Relaxed surfaces of SnTl4S4 (C2/m)

Miller indices refer to the conventional cell with roughly a = 13.9 Å, b = 3.9 Å, c = 10.5 Å, beta = 123.2°. A slab's termination, or an adsorbate's site, needn't be the most stable one. Unless it was free, the lattice is the bulk crystal's, which may come from another functional.

A (001) slab (8 S, 2 Sn and 8 Tl atoms), relaxed in r2SCAN+rVV10:
18
Lattice="3.8649 0 0 -1.9325 6.9464 0 0 0 30.0845" pbc="T T F"
Tl 0 5.791 7.265
S 0 0.732 8.248
Tl 1.932 2.951 8.54
S 0 5.245 10.161
Sn 0 0.009 10.663
S 1.932 1.714 11.16
Tl 0 3.95 12.761
S 1.932 6.2 13.088
Tl 1.932 1.124 14.121
Tl 1.932 4.61 15.964
S 0 6.48 16.997
Tl 0 1.783 17.323
S 1.932 4.019 18.924
Sn 0 5.725 19.422
S 0 0.489 19.923
Tl 1.932 2.783 21.545
S 0 5.002 21.836
Tl 1.932 6.889 22.82

A (20-1) slab (8 S, 2 Sn and 8 Tl atoms), relaxed in r2SCAN+rVV10:
18
Lattice="3.8649 0 0 1.9325 8.8435 0 0 0 26.6268" pbc="T T F"
Tl 3.865 6.325 7.3
S 1.932 0.246 8.137
Tl 1.932 3.183 8.199
S 1.932 6.321 9.474
Sn 3.865 0.009 9.867
S 3.865 2.525 10.245
Tl 3.865 5.556 11.487
S 3.865 8.581 11.636
Tl 1.932 2.479 12.521
Tl 1.932 7.317 14.106
S 3.865 1.215 14.99
Tl 3.865 4.24 15.139
S 3.865 7.271 16.382
Sn 1.932 0.943 16.759
S 1.932 3.475 17.153
Tl 1.932 6.613 18.427
S 3.865 0.707 18.49
Tl 3.865 3.471 19.327

A (101) slab (16 S, 4 Sn and 16 Tl atoms), relaxed in r2SCAN+rVV10:
36
Lattice="3.8649 0 0 0 21.4927 0 0 0 29.162" pbc="T T F"
Tl 0 4.249 7.237
Tl 0 0.022 7.746
S 1.932 2.168 7.837
S 0 4.249 10.109
Tl 1.932 19.502 10.108
Sn 1.932 2.519 10.36
Tl 1.932 15.229 10.541
S 0 0.734 10.582
S 0 17.351 10.712
Tl 0 13.14 12.834
S 1.932 2.813 12.874
Tl 0 4.961 12.982
S 1.932 19.399 13.015
Sn 0 17.625 13.217
Tl 0 8.869 13.252
S 1.932 10.991 13.44
S 1.932 15.858 13.42
Tl 0 0.642 13.492
Tl 1.932 6.747 15.67
S 0 13.024 15.742
S 0 17.891 15.722
Sn 1.932 11.256 15.945
Tl 1.932 20.013 15.91
S 0 9.482 16.147
Tl 1.932 2.428 16.18
S 0 4.576 16.288
Tl 1.932 15.742 16.328
S 1.932 11.531 18.45
S 1.932 6.655 18.58
Tl 0 13.653 18.621
Sn 0 4.871 18.802
S 1.932 3.14 19.053
Tl 0 9.38 19.054
S 0 5.221 21.325
Tl 1.932 7.367 21.416
Tl 1.932 3.14 21.925

A (20-3) slab (12 S, 3 Sn and 12 Tl atoms), relaxed in r2SCAN+rVV10:
27
Lattice="3.8649 0 0 -1.9325 17.4616 0 0 0 28.4899" pbc="T T F"
Tl 0 6.654 7.258
S 1.932 7.855 9.028
S 0 4.797 9.501
Tl 0 9.627 10.398
Tl 1.932 12.731 10.728
Sn 1.932 6.029 10.759
Tl 0 2.451 11.158
S 0 7.241 12.064
S 1.932 4.152 12.516
S 0 13.865 12.529
S 1.932 10.797 12.949
Tl 1.932 15.634 13.892
Tl 1.932 1.254 14.157
Sn 0 12.018 14.245
Tl 0 5.32 14.333
Tl 1.932 8.402 14.598
S 1.932 13.24 15.541
S 0 2.422 15.974
S 0 10.171 15.961
S 0 16.795 16.426
Tl 1.932 4.123 17.332
Sn 0 0.545 17.731
Tl 1.932 11.305 17.762
Tl 0 14.409 18.092
S 1.932 1.777 18.989
S 1.932 16.181 19.462
Tl 0 17.382 21.232

A (30-2) slab (20 S, 5 Sn and 20 Tl atoms), relaxed in r2SCAN+rVV10:
45
Lattice="3.8649 0 0 0 28.3312 0 0 0 27.6681" pbc="T T F"
Tl 0 5.312 7.234
Tl 0 27.919 7.651
S 0 2.47 7.838
Tl 1.932 25.041 9.255
S 1.932 5.147 9.371
Sn 1.932 2.635 9.587
S 1.932 0.076 9.767
Tl 1.932 19.29 9.793
S 1.932 22.159 9.903
S 0 2.772 11.37
Tl 0 16.428 11.378
S 0 24.889 11.393
Tl 0 5.678 11.526
Sn 0 22.361 11.643
S 0 19.803 11.904
Tl 0 28.139 11.904
Tl 0 10.69 12.006
S 0 13.571 12.084
S 1.932 22.527 13.417
S 1.932 16.317 13.546
Tl 1.932 7.924 13.618
Tl 1.932 25.406 13.626
Sn 1.932 13.769 13.834
Tl 1.932 2.131 14.042
Tl 1.932 19.614 14.05
S 1.932 11.221 14.122
S 1.932 5.011 14.251
S 0 13.966 15.584
Tl 0 16.848 15.662
S 0 7.734 15.764
Tl 0 27.73 15.764
Sn 0 5.177 16.025
Tl 0 21.859 16.142
S 0 2.649 16.275
Tl 0 11.11 16.291
S 0 24.765 16.298
S 1.932 5.379 17.765
Tl 1.932 8.247 17.875
S 1.932 27.462 17.901
Sn 1.932 24.903 18.081
S 1.932 22.391 18.297
Tl 1.932 2.497 18.413
S 0 25.068 19.83
Tl 0 27.95 20.017
Tl 0 22.226 20.434

A (10-1) slab (12 S, 3 Sn and 12 Tl atoms), relaxed in r2SCAN+rVV10:
27
Lattice="3.8649 0 0 0 11.9711 0 0 0 30.9343" pbc="T T F"
Tl 0 6.405 7.236
S 0 3.973 8.829
S 1.932 7.028 9.286
Tl 0 1.221 9.697
Sn 1.932 4.767 10.395
Tl 0 8.318 11.102
S 1.932 2.444 11.492
S 0 5.538 12.008
Tl 1.932 11.18 12.269
Tl 0 2.978 13.585
S 1.932 8.657 13.89
S 0 11.739 14.323
Tl 1.932 5.906 14.726
Sn 0 9.469 15.467
Tl 1.932 1.06 16.208
S 0 7.198 16.611
S 1.932 10.281 17.044
Tl 0 3.989 17.349
Tl 1.932 7.757 18.665
S 0 1.428 18.926
S 1.932 4.522 19.442
Tl 0 10.619 19.833
Sn 1.932 2.199 20.539
Tl 0 5.746 21.238
S 1.932 11.909 21.648
S 0 2.993 22.106
Tl 0 0.561 23.698

A (40-3) slab (16 S, 4 Sn and 16 Tl atoms), relaxed in r2SCAN+rVV10:
36
Lattice="3.8649 0 0 1.9325 19.8689 0 0 0 28.8405" pbc="T T F"
Tl 3.865 5.73 7.249
S 3.865 2.969 8.156
Tl 3.865 0.083 8.279
S 1.932 5.795 9.392
Sn 1.932 3.321 9.876
Tl 3.865 17.26 10.174
S 1.932 0.796 10.33
S 3.865 14.462 11.13
Tl 3.865 11.595 11.332
Tl 3.865 6.556 11.474
S 3.865 3.649 11.634
S 1.932 17.34 12.314
Tl 3.865 0.76 12.483
Sn 1.932 14.855 12.836
Tl 1.932 9.018 13.302
S 1.932 12.341 13.376
S 1.932 6.189 14.258
Tl 1.932 3.306 14.36
Tl 3.865 18.096 14.48
S 3.865 15.213 14.582
S 3.865 9.061 15.464
Tl 3.865 12.384 15.539
Sn 3.865 6.547 16.004
Tl 3.865 0.773 16.357
S 3.865 4.061 16.526
S 1.932 17.753 17.206
Tl 1.932 14.846 17.366
Tl 1.932 9.807 17.509
S 1.932 6.94 17.711
S 1.932 0.737 18.51
Tl 1.932 4.142 18.666
Sn 3.865 18.081 18.964
S 3.865 15.607 19.448
Tl 3.865 1.45 20.561
S 1.932 18.433 20.684
Tl 1.932 15.672 21.591

A (201) slab (12 S, 3 Sn and 12 Tl atoms), relaxed in r2SCAN+rVV10:
27
Lattice="3.8649 0 0 1.9325 15.4117 0 0 0 29.1469" pbc="T T F"
Tl 3.865 5.21 7.254
S 1.932 3.27 8.212
Tl 3.865 1.141 8.507
S 3.865 5.721 10.08
Sn 1.932 4.061 10.633
S 3.865 2.346 11.169
Tl 3.865 14.98 11.184
S 1.932 12.974 12.156
Tl 3.865 10.85 12.353
Tl 3.865 6.934 12.778
S 1.932 4.799 13.056
Tl 3.865 2.771 14.045
S 3.865 15.388 14.064
Sn 1.932 13.678 14.573
Tl 1.932 9.173 15.102
S 3.865 11.968 15.083
S 3.865 7.145 16.091
Tl 1.932 5.01 16.369
Tl 1.932 1.094 16.794
S 1.932 14.382 16.991
S 1.932 9.599 17.978
Tl 3.865 12.376 17.963
Sn 3.865 7.883 18.514
S 1.932 6.224 19.067
Tl 1.932 10.804 20.64
S 3.865 8.674 20.935
Tl 1.932 6.734 21.893

A (40-1) slab (16 S, 4 Sn and 16 Tl atoms), relaxed in r2SCAN+rVV10:
36
Lattice="3.8649 0 0 1.9325 18.0938 0 0 0 31.3258" pbc="T T F"
Tl 3.865 6.875 7.256
S 3.865 9.102 9.081
S 1.932 6.036 9.251
Tl 3.865 11.782 10.301
Sn 1.932 8.206 10.58
Tl 1.932 15.042 10.646
Tl 3.865 4.59 10.847
S 1.932 10.365 11.922
S 3.865 7.254 12.106
S 1.932 17.269 12.473
S 3.865 14.193 12.65
Tl 3.865 1.875 13.69
Tl 1.932 5.14 13.956
Tl 3.865 9.446 14.004
Sn 3.865 16.384 13.981
Tl 1.932 12.721 14.224
S 1.932 0.452 15.307
S 1.932 15.449 15.511
S 1.932 7.352 15.815
S 3.865 4.255 16.019
Tl 1.932 10.08 17.102
Sn 3.865 6.418 17.345
Tl 3.865 13.356 17.321
Tl 1.932 17.662 17.37
Tl 1.932 2.833 17.636
S 3.865 8.609 18.675
S 1.932 5.533 18.852
S 3.865 15.548 19.22
S 1.932 12.436 19.404
Tl 1.932 0.118 20.479
Tl 1.932 7.759 20.68
Sn 1.932 14.595 20.746
Tl 3.865 11.019 21.025
S 1.932 16.765 22.075
S 3.865 13.699 22.245
Tl 3.865 15.926 24.069

A (100) slab (12 S, 3 Sn and 12 Tl atoms), relaxed in r2SCAN+rVV10:
27
Lattice="3.8649 0 0 0 10.4696 0 0 0 33.324" pbc="T T F"
Tl 0 6.56 7.255
S 1.932 5.111 8.86
S 0 8.066 9.705
Tl 0 3.223 9.896
Sn 1.932 6.724 10.827
Tl 0 10.195 11.746
S 0 5.322 11.956
S 1.932 8.315 12.806
Tl 1.932 2.743 13.026
Tl 0 6.784 14.479
S 0 1.24 14.71
S 1.932 4.211 15.506
Tl 1.932 9.819 15.706
Sn 0 2.861 16.662
Tl 1.932 6.373 17.618
S 1.932 1.511 17.818
S 0 4.482 18.614
Tl 0 9.408 18.845
Tl 1.932 2.98 20.298
S 1.932 7.877 20.518
S 0 0.4 21.368
Tl 0 5.996 21.578
Sn 1.932 9.468 22.497
Tl 0 2.5 23.428
S 0 8.126 23.619
S 1.932 0.612 24.464
Tl 0 9.632 26.069
